Relaxed surfaces of HfTa2C6Sc6Cl6Li (C2/m)

Miller indices refer to the conventional cell with roughly a = 5.8 Å, b = 10.0 Å, c = 12.1 Å, beta = 99.1°. A slab's termination, or an adsorbate's site, needn't be the most stable one. Unless it was free, the lattice is the bulk crystal's, which may come from another functional.

A (001) slab (12 C, 12 Cl, 2 Hf, 2 Li, 12 Sc and 4 Ta atoms), relaxed in r2SCAN:
44
Lattice="5.7536 0 0 0.0001 9.9655 0 0 0 26.8012" pbc="T T F"
Li 3.83 3.323 7.967
Cl 4.811 1.635 9.077
Cl 1.884 3.317 9.089
Cl 4.812 5 9.093
Cl 1.923 0.002 9.173
Cl 1.924 6.633 9.155
Cl 4.805 8.302 9.177
Sc 2.876 1.635 10.924
Sc 5.743 3.311 10.933
Sc 2.868 5.004 10.92
Sc 0.019 6.663 10.916
Sc 2.883 8.296 10.903
Sc 0.008 9.946 10.919
C 0.99 1.657 12.108
C 3.822 3.343 12.097
C 0.946 4.952 12.105
C 3.871 6.639 12.113
C 0.95 8.328 12.122
C 3.825 9.934 12.117
Hf 4.797 1.657 13.401
Ta 1.92 3.323 13.395
Ta 4.799 4.982 13.395
Hf 1.92 6.639 13.401
Ta 4.795 8.297 13.406
Ta 1.921 9.956 13.406
C 2.85 1.656 14.693
C 0.015 3.345 14.684
C 2.891 4.95 14.679
C 5.723 6.64 14.689
C 2.895 8.327 14.696
C 0.018 9.936 14.705
Sc 3.851 0.002 15.868
Sc 0.965 1.678 15.878
Sc 3.833 3.333 15.882
Sc 0.958 4.983 15.898
Sc 3.821 6.616 15.885
Sc 0.973 8.275 15.881
Cl 1.918 3.311 17.629
Cl 4.789 4.977 17.624
Cl 1.917 6.645 17.646
Cl 4.784 1.678 17.724
Cl 4.783 8.279 17.708
Cl 1.957 9.962 17.712
Li 0.01 9.956 18.834

A (13-3) slab (30 C, 30 Cl, 5 Hf, 5 Li, 30 Sc and 10 Ta atoms), relaxed in r2SCAN:
110
Lattice="9.9655 0 0 -3.326 14.0769 0 0 0 25.1642" pbc="T T F"
Cl 1.684 9.147 6.814
Cl 4.949 9.141 6.854
Cl -1.659 9.072 7.147
Cl 1.671 4.825 7.542
Cl 4.969 4.838 7.524
Cl 8.306 4.791 7.566
Li 3.312 7.471 7.647
Sc 0.011 11.02 7.601
Sc 3.305 11.044 7.576
Sc 6.637 10.997 7.607
C -1.63 12.413 7.884
C 4.946 12.42 7.887
C 1.656 12.45 7.903
C 4.982 1.377 8.026
Sc -0.004 2.902 8.045
C 1.709 1.41 8.06
C 8.257 1.409 8.063
Sc 3.329 2.904 8.064
Sc 6.64 2.91 8.066
Hf 6.642 13.999 8.087
Ta 0 14.007 8.202
Ta 3.31 14.015 8.203
Li -1.653 8.416 9.522
Cl 0.001 6.644 10.005
Cl 3.321 6.636 9.982
Cl 6.646 6.627 10.008
Cl -0.002 10.314 10.039
Cl 3.316 10.325 10.034
Cl 6.637 10.302 10.037
Sc 5.006 12.401 10.145
C 0.001 3.077 10.248
Sc -1.691 12.393 10.161
Sc 1.654 12.389 10.16
Ta 1.647 1.521 10.35
C 3.298 3.11 10.289
C 6.667 3.108 10.291
Sc 1.653 4.609 10.322
Sc 4.983 4.603 10.314
Sc 8.313 4.608 10.318
C -0.025 13.92 10.267
C 3.336 13.921 10.268
C 6.641 13.949 10.286
Hf 4.981 1.525 10.369
Ta 8.32 1.519 10.354
C 4.983 4.752 12.54
Cl -1.662 8.321 12.467
Cl 1.667 8.352 12.481
Cl 4.979 8.366 12.468
Sc -3.318 14.071 12.525
Sc -0.003 14.069 12.53
Sc 3.309 14.068 12.528
C 1.681 1.498 12.576
C 4.983 1.521 12.624
C 8.285 1.492 12.58
Hf 0 3.137 12.582
Ta 3.318 3.137 12.582
Ta 6.648 3.136 12.582
C 1.68 4.782 12.584
C 8.285 4.775 12.588
Sc -0.008 6.279 12.64
Sc 3.331 6.282 12.636
Sc 6.643 6.281 12.635
Li 3.32 10.175 12.582
Cl -1.663 12.029 12.698
Cl 1.66 11.984 12.696
Cl 4.973 11.998 12.683
Sc 1.652 1.665 14.847
Sc 8.313 1.664 14.843
Hf 4.984 4.749 14.795
Ta 1.646 4.754 14.811
Ta 8.319 4.752 14.815
Sc 4.982 1.67 14.851
C -0.001 3.196 14.917
C 3.299 3.165 14.873
C 6.668 3.163 14.876
C -0.001 6.401 14.878
C 3.303 6.429 14.896
C 6.664 6.43 14.898
Sc 1.634 7.949 15.019
Sc -1.635 7.957 15.003
Sc 4.986 7.961 15.004
Cl 0.003 10.048 15.127
Cl 3.323 10.025 15.13
Cl 6.641 10.036 15.125
Cl -0.007 13.723 15.156
Cl 3.319 13.714 15.182
Cl 6.638 13.706 15.159
Li -1.673 11.934 15.642
Ta 3.329 6.335 16.961
Ta 6.639 6.343 16.962
Sc 0.004 3.371 17.119
Sc 3.325 3.363 17.098
Sc 6.637 3.369 17.1
C 1.709 4.864 17.101
C 4.984 4.896 17.138
C 8.257 4.863 17.104
Hf -0.002 6.351 17.077
C -1.696 7.937 17.28
C 1.694 7.93 17.277
C 4.984 7.9 17.261
Li 3.327 12.879 17.518
Cl 4.996 1.436 17.64
Cl 8.295 1.448 17.622
Cl 1.66 1.482 17.598
Sc 3.334 9.306 17.588
Sc 6.629 9.33 17.563
Sc 0.002 9.353 17.557
Cl -1.667 11.278 18.017
Cl 1.69 11.209 18.311
Cl 4.956 11.203 18.35

A (101) slab (30 C, 30 Cl, 5 Hf, 5 Li, 30 Sc and 10 Ta atoms), relaxed in r2SCAN:
110
Lattice="9.9656 0 0 0 14.0728 0 0 0 25.1669" pbc="T T F"
Cl 1.637 12.273 6.849
Cl 8.328 12.273 6.849
Cl 4.983 12.201 7.135
Cl 4.983 7.934 7.546
Cl 1.647 7.96 7.546
Cl 8.318 7.96 7.546
Sc 0 0.076 7.584
Sc 3.331 0.08 7.597
Sc 6.634 0.08 7.597
Li 0 10.603 7.655
C 1.695 1.478 7.887
C 4.983 1.501 7.9
C 8.27 1.478 7.887
C 4.983 4.508 8.031
Sc 0 6.035 8.048
Hf 0 3.062 8.089
C 1.71 4.545 8.06
C 8.256 4.545 8.06
Sc 3.332 6.042 8.065
Sc 6.634 6.042 8.065
Ta 3.332 3.065 8.204
Ta 6.634 3.065 8.204
Li 4.983 11.548 9.52
Cl 0 9.785 9.983
Cl 3.32 9.76 10.01
Cl 6.645 9.76 10.01
Cl 0 13.442 10.034
Cl 3.32 13.443 10.035
Cl 6.645 13.443 10.035
Sc 1.637 1.458 10.144
Sc 8.328 1.458 10.144
Sc 4.983 1.435 10.176
C 0 6.213 10.25
C 0 3.006 10.287
C 3.305 2.976 10.268
C 6.661 2.976 10.268
C 3.296 6.241 10.291
C 6.669 6.241 10.291
Sc 1.653 7.743 10.325
Sc 4.983 7.737 10.311
Sc 8.313 7.743 10.325
Ta 1.649 4.655 10.353
Hf 4.983 4.657 10.369
Ta 8.317 4.655 10.353
Sc 0 3.126 12.521
Sc 3.338 3.125 12.53
Sc 6.628 3.125 12.53
C 4.983 7.879 12.544
Cl 1.658 11.486 12.483
Cl 4.983 11.466 12.456
Cl 8.308 11.486 12.483
C 1.68 4.624 12.58
C 8.286 4.624 12.58
C 4.983 4.658 12.623
Hf 0 6.269 12.583
Ta 3.317 6.269 12.583
Ta 6.649 6.269 12.583
C 1.68 7.913 12.587
C 8.286 7.913 12.587
Sc 0 9.412 12.645
Sc 3.338 9.413 12.636
Sc 6.628 9.413 12.636
Li 0 13.305 12.583
Cl 1.658 1.052 12.683
Cl 4.983 1.072 12.711
Cl 8.308 1.052 12.683
Sc 1.653 4.795 14.842
Sc 8.313 4.795 14.842
Ta 1.649 7.882 14.814
Hf 4.983 7.881 14.798
Ta 8.317 7.882 14.814
Sc 4.983 4.801 14.856
C 0 6.325 14.917
C 3.296 6.296 14.876
C 6.669 6.296 14.876
C 0 9.532 14.88
C 3.305 9.562 14.899
C 6.661 9.562 14.899
Sc 1.637 11.08 15.023
Sc 4.983 11.103 14.991
Sc 8.328 11.08 15.023
Cl 0 13.168 15.132
Cl 3.32 13.167 15.132
Cl 6.645 13.167 15.132
Cl 0 2.753 15.184
Cl 3.32 2.777 15.157
Cl 6.645 2.777 15.157
Li 4.983 0.99 15.647
Ta 3.332 9.472 16.963
Ta 6.634 9.472 16.963
Sc 0 6.503 17.119
Sc 3.332 6.495 17.102
Sc 6.634 6.495 17.102
C 1.71 7.992 17.106
C 4.983 8.03 17.136
C 8.256 7.992 17.106
Hf 0 9.476 17.078
C 4.983 11.037 17.267
C 1.695 11.06 17.28
C 8.27 11.06 17.28
Li 0 1.934 17.512
Cl 1.647 4.578 17.621
Cl 4.983 4.603 17.62
Cl 8.318 4.578 17.621
Sc 0 12.462 17.582
Sc 3.331 12.458 17.57
Sc 6.634 12.458 17.57
Cl 4.983 0.336 18.032
Cl 1.637 0.265 18.318
Cl 8.328 0.265 18.318
